Relaxed structures: P63/mmc WB2(0001) on Cmc21 Ge2ON2(010)

6 cells of WB2(0001) on 1 of Ge2ON2(010), with [1-100] along [001]; the film is strained by +3.1% and −1.9% in the plane and −0.2% along its normal. The learned potential PET-MAD placed the film on the substrate, for up to three pairs of terminations. DFT then relaxed up to 6 Å on each side of the interface, with the rest of the substrate held and the rest of the film rigid, and the same atoms of each slab alone.

The interface (48 B, 28 Ge, 28 N, 14 O and 24 W atoms), relaxed in r2SCAN+rVV10:
142
Lattice="5.1091 0 0 0 9.3015 0 0 0 48" pbc="T T F"
O 3.156 0.003 7.285
N 0.742 1.792 7.918
N 0.745 7.508 7.921
Ge 2.404 1.405 8.078
Ge 2.405 7.902 8.077
N 3.365 1.955 9.461
N 3.366 7.345 9.458
Ge 0.056 1.617 9.58
Ge 0.057 7.69 9.581
O 3.008 4.651 10.166
O 0.296 0.002 10.288
Ge 2.566 3.051 10.714
Ge 2.565 6.25 10.713
N 0.783 2.75 10.838
N 0.782 6.555 10.838
N 3.338 2.751 12.337
N 3.337 6.552 12.335
Ge 0.023 3.03 12.475
Ge 0.021 6.271 12.476
O 3.016 0 13.032
O 0.462 4.651 12.997
Ge 2.571 1.621 13.557
Ge 2.571 7.68 13.557
N 0.777 1.909 13.705
N 0.777 7.392 13.705
N 3.332 1.909 15.198
N 3.332 7.392 15.198
Ge 0.016 1.621 15.345
Ge 0.016 7.68 15.345
O 0.462 0 15.87
O 3.016 4.651 15.906
Ge 2.571 3.03 16.431
Ge 2.571 6.272 16.431
N 0.777 2.742 16.578
N 0.777 6.56 16.578
N 3.332 2.742 18.071
N 3.332 6.56 18.071
Ge 0.016 3.03 18.219
Ge 0.016 6.272 18.219
O 0.462 4.651 18.744
O 3.016 0 18.779
Ge 2.571 1.621 19.304
Ge 2.571 7.68 19.304
N 0.777 1.909 19.451
N 0.777 7.392 19.451
N 3.332 1.909 20.945
N 3.332 7.392 20.945
Ge 0.016 1.621 21.092
Ge 0.016 7.68 21.092
O 0.462 0 21.617
O 3.016 4.651 21.653
Ge 2.592 3.012 22.216
Ge 2.592 6.289 22.215
N 0.798 2.733 22.279
N 0.798 6.568 22.279
N 3.346 2.657 23.882
Ge 0.013 2.987 23.872
Ge 0.013 6.312 23.872
N 3.345 6.642 23.882
O 0.391 4.65 24.3
O 2.732 9.3 24.56
Ge 2.572 1.602 25.253
N 0.821 2.172 25.27
N 0.821 7.126 25.271
Ge 2.571 7.696 25.253
Ge 0.427 3.278 26.68
Ge 0.428 6.017 26.679
N 2.988 1.526 27.109
N 2.988 7.771 27.109
O 0.512 9.299 27.25
W 3.748 3.068 28.416
W 3.748 6.228 28.415
W 3.892 9.299 28.368
W 1.335 1.473 28.453
W 1.428 4.648 28.527
W 1.335 7.824 28.453
B 3.035 1.53 29.968
B 0.472 3.086 29.952
B 3.044 4.648 30.025
B 0.472 6.21 29.952
B 3.035 7.766 29.968
B 0.471 9.299 30.008
B 1.306 1.55 30.61
B 3.881 3.099 30.607
B 3.881 6.197 30.607
B 1.306 7.746 30.61
B 3.855 9.299 30.595
B 1.315 4.648 30.651
W 3.036 1.551 32.207
W 0.469 3.099 32.218
W 3.044 4.648 32.222
W 0.469 6.196 32.218
W 3.036 7.745 32.207
W 0.466 9.299 32.206
B 1.343 1.548 33.786
B 4.741 1.547 33.787
B 2.187 3.098 33.787
B 3.897 3.098 33.786
B 1.343 4.648 33.786
B 4.741 4.648 33.787
B 2.187 6.198 33.787
B 3.897 6.198 33.786
B 1.343 7.749 33.786
B 4.741 7.748 33.787
B 2.187 9.299 33.787
B 3.897 9.299 33.786
W 3.038 1.547 35.373
W 0.484 3.098 35.373
W 3.038 4.648 35.373
W 0.484 6.198 35.373
W 3.038 7.748 35.373
W 0.484 9.299 35.373
B 1.314 1.546 36.931
B 3.869 3.096 36.931
B 1.314 4.646 36.931
B 3.869 6.197 36.931
B 1.314 7.747 36.931
B 3.869 9.297 36.931
B 3.038 1.548 37.582
B 0.483 3.098 37.582
B 3.038 4.648 37.582
B 0.483 6.199 37.582
B 3.038 7.749 37.582
B 0.483 9.299 37.582
W 1.311 1.549 39.167
W 3.865 3.099 39.167
W 1.311 4.649 39.167
W 3.865 6.2 39.167
W 1.311 7.75 39.167
W 3.865 9.3 39.167
B 3.007 1.548 40.741
B 4.714 1.548 40.728
B 0.452 3.098 40.741
B 2.16 3.098 40.728
B 3.007 4.649 40.741
B 4.714 4.648 40.728
B 0.452 6.199 40.741
B 2.16 6.198 40.728
B 3.007 7.749 40.741
B 4.714 7.749 40.728
B 0.452 9.299 40.741
B 2.16 9.299 40.728

The slab of Cmc21 Ge2ON2(010) alone (28 Ge, 28 N and 14 O atoms), relaxed in r2SCAN+rVV10:
70
Lattice="5.1091 0 0 0 9.3015 0 0 0 33.6" pbc="T T F"
O 3.156 0.003 6.759
N 0.742 1.792 7.393
N 0.745 7.508 7.396
Ge 2.404 1.405 7.553
Ge 2.405 7.902 7.552
N 3.365 1.955 8.936
N 3.366 7.345 8.933
Ge 0.056 1.617 9.055
Ge 0.057 7.69 9.056
O 3.008 4.651 9.641
O 0.296 0.002 9.763
Ge 2.566 3.051 10.189
Ge 2.565 6.25 10.188
N 0.783 2.75 10.313
N 0.782 6.555 10.313
N 3.338 2.751 11.812
N 3.337 6.552 11.81
Ge 0.023 3.03 11.95
Ge 0.021 6.271 11.951
O 3.016 0 12.507
O 0.462 4.651 12.472
Ge 2.571 1.621 13.032
Ge 2.571 7.68 13.032
N 0.777 1.909 13.18
N 0.777 7.392 13.18
N 3.332 1.909 14.673
N 3.332 7.392 14.673
Ge 0.016 1.621 14.82
Ge 0.016 7.68 14.82
O 0.462 0 15.345
O 3.016 4.651 15.381
Ge 2.571 3.03 15.906
Ge 2.571 6.272 15.906
N 0.777 2.742 16.053
N 0.777 6.56 16.053
N 3.332 2.742 17.546
N 3.332 6.56 17.546
Ge 0.016 3.03 17.693
Ge 0.016 6.272 17.693
O 0.462 4.651 18.218
O 3.016 0 18.254
Ge 2.571 1.621 18.779
Ge 2.571 7.68 18.779
N 0.777 1.909 18.926
N 0.777 7.392 18.926
N 3.332 1.909 20.42
N 3.332 7.392 20.42
Ge 0.016 1.621 20.567
Ge 0.016 7.68 20.567
O 0.462 0 21.092
O 3.016 4.651 21.128
Ge 2.578 3.028 21.655
Ge 2.578 6.273 21.654
N 0.784 2.741 21.795
N 0.783 6.56 21.795
N 3.339 2.746 23.294
N 3.339 6.554 23.294
Ge 0.013 3.051 23.419
Ge 0.013 6.249 23.419
O 2.825 -0.001 23.853
O 0.477 4.65 23.955
Ge 2.607 1.616 24.56
Ge 2.606 7.684 24.56
N 0.81 1.969 24.68
N 0.81 7.331 24.68
Ge 4.949 1.406 26.06
Ge 4.949 7.896 26.059
N 3.281 1.785 26.226
N 3.282 7.514 26.225
O 0.619 0 26.811

The strained slab of P63/mmc WB2(0001) alone (48 B and 24 W atoms), relaxed in r2SCAN+rVV10:
72
Lattice="5.1091 0 0 0 9.3015 0 0 0 25.6" pbc="T T F"
W 1.301 1.548 6.652
W 3.854 3.098 6.652
W 1.301 4.648 6.652
W 3.855 6.199 6.652
W 1.3 7.749 6.652
W 3.855 9.299 6.652
B 3.034 1.548 8.131
B 0.479 3.098 8.131
B 3.034 4.648 8.131
B 0.479 6.198 8.131
B 3.034 7.749 8.131
B 0.479 9.299 8.131
B 1.315 1.548 8.77
B 3.869 3.098 8.77
B 1.315 4.648 8.77
B 3.869 6.198 8.77
B 1.315 7.749 8.77
B 3.869 9.299 8.77
W 3.032 1.548 10.385
W 0.477 3.098 10.385
W 3.032 4.648 10.385
W 0.477 6.198 10.385
W 3.032 7.749 10.385
W 0.477 9.299 10.385
B 1.342 1.548 11.968
B 4.741 1.548 11.969
B 2.186 3.098 11.969
B 3.897 3.098 11.968
B 1.342 4.648 11.968
B 4.741 4.648 11.969
B 2.186 6.198 11.969
B 3.897 6.199 11.968
B 1.342 7.749 11.968
B 4.741 7.748 11.969
B 2.186 9.299 11.969
B 3.897 9.299 11.968
W 3.038 1.548 13.555
W 0.483 3.098 13.555
W 3.038 4.648 13.555
W 0.483 6.198 13.555
W 3.038 7.748 13.555
W 0.483 9.299 13.555
B 1.314 1.546 15.113
B 3.868 3.096 15.113
B 1.314 4.646 15.113
B 3.868 6.197 15.113
B 1.314 7.747 15.113
B 3.868 9.297 15.113
B 3.037 1.548 15.764
B 0.483 3.098 15.764
B 3.037 4.649 15.764
B 0.483 6.199 15.764
B 3.037 7.749 15.764
B 0.483 9.299 15.764
W 1.31 1.549 17.349
W 3.865 3.099 17.349
W 1.31 4.65 17.349
W 3.865 6.2 17.349
W 1.31 7.75 17.349
W 3.865 9.3 17.349
B 3.006 1.548 18.923
B 4.714 1.548 18.91
B 0.452 3.099 18.923
B 2.159 3.098 18.91
B 3.006 4.649 18.923
B 4.714 4.648 18.91
B 0.452 6.199 18.923
B 2.159 6.199 18.91
B 3.006 7.749 18.923
B 4.714 7.749 18.91
B 0.452 9.299 18.923
B 2.159 9.299 18.91

The interface (48 B, 28 Ge, 28 N, 14 O and 24 W atoms), relaxed in r2SCAN+rVV10:
142
Lattice="5.1091 0 0 0 9.3015 0 0 0 46.08" pbc="T T F"
O 0.582 4.654 6.624
N 3.266 2.849 6.689
N 3.267 6.454 6.69
Ge 4.915 3.132 7.042
Ge 4.918 6.178 7.038
O 2.805 0.001 7.4
Ge 2.592 1.68 7.88
Ge 2.595 7.623 7.88
N 0.803 2.072 8.103
N 0.805 7.232 8.104
N 3.321 1.869 9.589
N 3.323 7.434 9.59
Ge 0.008 1.625 9.718
Ge 0.01 7.679 9.718
O 0.497 0.002 10.155
O 2.974 4.651 10.262
Ge 2.573 3.017 10.8
Ge 2.573 6.285 10.8
N 0.778 2.733 10.955
N 0.779 6.571 10.955
N 3.332 2.742 12.441
N 3.332 6.56 12.441
Ge 0.016 3.03 12.589
Ge 0.016 6.272 12.589
O 3.016 0 13.149
O 0.462 4.651 13.113
Ge 2.571 1.621 13.674
Ge 2.571 7.68 13.674
N 0.777 1.909 13.822
N 0.777 7.392 13.822
N 3.332 1.909 15.315
N 3.332 7.392 15.315
Ge 0.016 1.621 15.462
Ge 0.016 7.68 15.462
O 0.462 0 15.987
O 3.016 4.651 16.023
Ge 2.571 3.03 16.548
Ge 2.571 6.272 16.548
N 0.777 2.742 16.695
N 0.777 6.56 16.695
N 3.332 2.742 18.188
N 3.332 6.56 18.188
Ge 0.016 3.03 18.335
Ge 0.016 6.272 18.335
O 3.016 0 18.896
O 0.462 4.651 18.86
Ge 2.571 1.621 19.421
Ge 2.571 7.68 19.421
N 0.777 1.909 19.568
N 0.777 7.392 19.568
N 3.361 1.947 21.036
N 3.306 7.45 21.079
Ge 0.038 1.636 21.195
Ge 5.107 7.696 21.233
O 0.46 0.019 21.742
O 2.993 4.761 21.718
Ge 2.616 3.121 22.213
N 0.822 2.844 22.314
Ge 2.536 6.345 22.337
N 0.73 6.612 22.553
N 3.439 2.876 23.832
Ge 0.136 2.99 23.985
N 3.29 6.705 23.958
Ge 5.04 6.248 24.206
O 0.618 4.602 24.614
O 3.457 0.194 24.946
Ge 2.367 8.01 25.024
N 0.889 1.782 25.08
Ge 2.735 1.886 25.202
N 0.009 6.498 26.072
W 0.809 1.831 27.115
W 0.899 4.927 27.122
W 3.514 0.223 27.206
W 3.469 3.389 27.24
W 3.442 6.397 27.21
W 0.933 7.969 27.162
B 0.082 0.252 28.696
B 2.621 1.779 28.669
B 0.088 3.332 28.694
B 2.623 4.885 28.723
B 0.089 6.431 28.709
B 2.66 7.995 28.697
B 3.477 0.244 29.346
B 0.917 1.797 29.336
B 3.464 3.337 29.344
B 0.906 4.888 29.328
B 0.919 8.008 29.339
B 3.464 6.443 29.356
W 0.093 0.245 30.947
W 2.63 1.792 30.946
W 0.094 3.349 30.942
W 2.626 4.894 30.942
W 0.087 6.439 30.931
W 2.632 7.995 30.954
B 1.791 0.243 32.523
B 3.501 0.243 32.522
B 0.947 1.793 32.522
B 4.345 1.793 32.523
B 1.791 3.343 32.523
B 3.501 3.344 32.522
B 0.947 4.894 32.522
B 4.345 4.893 32.523
B 1.791 6.444 32.523
B 3.501 6.444 32.522
B 0.947 7.994 32.522
B 4.345 7.994 32.523
W 0.088 0.243 34.109
W 2.643 1.793 34.109
W 0.088 3.343 34.109
W 2.643 4.893 34.109
W 0.088 6.444 34.109
W 2.643 7.994 34.109
B 3.473 0.241 35.667
B 0.918 1.792 35.667
B 3.473 3.342 35.667
B 0.918 4.892 35.667
B 3.473 6.442 35.667
B 0.918 7.992 35.667
B 0.087 0.243 36.318
B 2.642 1.794 36.318
B 0.087 3.344 36.318
B 2.642 4.894 36.318
B 0.087 6.444 36.318
B 2.642 7.995 36.318
W 3.469 0.244 37.903
W 0.915 1.795 37.903
W 3.469 3.345 37.903
W 0.915 4.895 37.903
W 3.469 6.445 37.903
W 0.915 7.996 37.903
B 0.056 0.243 39.478
B 1.764 0.243 39.464
B 2.611 1.794 39.478
B 4.318 1.793 39.464
B 0.056 3.344 39.478
B 1.764 3.344 39.464
B 2.611 4.894 39.478
B 4.318 4.894 39.464
B 0.056 6.444 39.478
B 1.764 6.444 39.464
B 2.611 7.995 39.478
B 4.318 7.994 39.464

The slab of Cmc21 Ge2ON2(010) alone (28 Ge, 28 N and 14 O atoms), relaxed in r2SCAN+rVV10:
70
Lattice="5.1091 0 0 0 9.3015 0 0 0 32" pbc="T T F"
O 0.582 4.654 6.621
N 3.266 2.849 6.686
N 3.267 6.454 6.686
Ge 4.915 3.132 7.039
Ge 4.918 6.178 7.035
O 2.805 0.001 7.397
Ge 2.592 1.68 7.877
Ge 2.595 7.623 7.877
N 0.803 2.072 8.099
N 0.805 7.232 8.101
N 3.321 1.869 9.585
N 3.323 7.434 9.587
Ge 0.008 1.625 9.715
Ge 0.01 7.679 9.715
O 0.497 0.002 10.151
O 2.974 4.651 10.258
Ge 2.573 3.017 10.796
Ge 2.573 6.285 10.796
N 0.778 2.733 10.951
N 0.779 6.571 10.952
N 3.332 2.742 12.438
N 3.332 6.56 12.438
Ge 0.016 3.03 12.585
Ge 0.016 6.272 12.585
O 3.016 0 13.146
O 0.462 4.651 13.11
Ge 2.571 1.621 13.671
Ge 2.571 7.68 13.671
N 0.777 1.909 13.818
N 0.777 7.392 13.818
N 3.332 1.909 15.311
N 3.332 7.392 15.311
Ge 0.016 1.621 15.459
Ge 0.016 7.68 15.459
O 0.462 0 15.983
O 3.016 4.651 16.019
Ge 2.571 3.03 16.544
Ge 2.571 6.272 16.544
N 0.777 2.742 16.692
N 0.777 6.56 16.692
N 3.332 2.742 18.185
N 3.332 6.56 18.185
Ge 0.016 3.03 18.332
Ge 0.016 6.272 18.332
O 3.016 0 18.893
O 0.462 4.651 18.857
Ge 2.571 1.621 19.418
Ge 2.571 7.68 19.418
N 0.777 1.909 19.565
N 0.777 7.392 19.565
N 3.333 1.92 21.053
N 3.333 7.381 21.053
Ge 0.02 1.633 21.21
Ge 0.02 7.668 21.21
O 0.438 0 21.745
O 3.074 4.65 21.881
Ge 2.563 3.024 22.295
Ge 2.563 6.276 22.294
N 0.768 2.777 22.424
N 0.768 6.523 22.424
N 3.36 2.574 23.906
N 3.36 6.725 23.905
Ge 0.037 2.975 24.133
Ge 0.037 6.325 24.133
O 0.274 4.65 24.62
Ge 2.354 1.517 24.97
Ge 2.353 7.782 24.97
N 0.707 1.812 25.338
N 0.706 7.488 25.337
O 3.139 9.3 25.377
